Relaxed structures: In0.8125Ga0.1875As0.6875P0.3125/In0.25Al0.6875Ga0.0625As on InP(001)

Each layer is strained to the substrate's lattice, and an alloy is one quasirandom cell.

A superlattice of the two layers (Al16As42Ga6In26P6), relaxed in r2SCAN:
96
Lattice="8.3226 0 0 0 8.3226 0 0 0 34.9302" pbc="T T T"
In 0.002 4.202 0.727
In 4.194 8.285 0.72
In 8.276 8.278 0.66
Ga 4.156 4.207 0.782
P 2.17 4.16 2.109
As 2.058 0.018 2.183
As 6.158 4.276 2.246
As 6.252 8.21 2.304
In 2.098 6.192 3.647
In 2.096 2.148 3.692
In 6.234 2.09 3.72
Ga 6.227 6.235 3.739
As 8.25 6.236 5.127
As 4.234 6.251 5.166
As 0.003 2.078 5.267
As 4.163 2.071 5.288
In 4.199 4.201 6.776
In 8.284 4.208 6.754
In 0.007 8.266 6.798
In 4.145 8.28 6.82
As 2.07 4.175 8.262
P 2.075 8.298 8.294
As 6.253 4.271 8.379
As 6.237 8.205 8.405
In 2.055 2.051 9.779
In 6.273 2.096 9.82
In 2.086 6.26 9.811
Ga 6.234 6.214 9.871
P 4.244 6.149 11.226
P 8.233 6.242 11.182
P 0.008 2.077 11.291
As 4.159 2.182 11.34
In 0.02 4.196 12.708
Ga 4.149 4.25 12.69
In 4.197 8.249 12.682
In 8.278 8.286 12.702
P 2.205 4.207 14.069
As 6.131 4.257 14.169
As 2.093 8.306 14.189
As 6.219 8.231 14.307
In 2.166 2.168 15.618
In 6.179 2.123 15.704
In 2.142 6.179 15.68
Ga 6.188 6.204 15.673
As 8.218 6.198 17.028
As 0.032 2.12 17.123
As 4.276 6.219 17.236
As 4.147 2.107 17.354
Al 4.192 8.292 18.609
In 8.291 8.289 18.589
Al 4.201 4.197 18.68
In 8.281 4.193 18.679
As 2.184 8.197 20.002
As 6.134 0.002 20.118
As 2.178 4.286 20.072
As 6.141 4.164 20.203
In 2.13 2.058 21.459
Al 6.194 2.056 21.511
Al 2.128 6.267 21.506
Al 6.198 6.271 21.512
As 0.003 6.348 22.8
As 8.238 1.981 22.866
As 4.161 6.25 22.936
As 4.249 2.078 23.005
Al 4.174 4.174 24.314
In 8.309 4.178 24.301
Al 4.174 8.313 24.313
Al 8.31 8.312 24.297
As 2.091 8.319 25.656
As 6.233 8.312 25.68
As 2.184 4.163 25.751
As 6.135 4.169 25.778
Ga 2.128 2.054 27.067
Al 6.201 2.055 27.067
Al 2.127 6.266 27.068
Al 6.202 6.265 27.068
As 8.322 2.061 28.332
As 8.318 6.261 28.308
As 4.167 2.054 28.515
As 4.175 6.269 28.491
Al 4.17 4.174 29.845
In 8.303 4.171 29.857
Al 4.172 8.31 29.907
In 8.297 8.31 29.927
As 2.181 4.246 31.266
As 6.13 4.158 31.337
As 2.191 8.235 31.34
As 6.113 0.004 31.427
Al 6.182 2.12 32.745
Al 2.132 6.211 32.722
Al 6.184 6.205 32.731
In 2.141 2.107 32.778
As 0.001 6.217 33.976
As 8.206 2.1 34.109
As 4.154 6.13 34.154
As 4.282 2.198 34.29
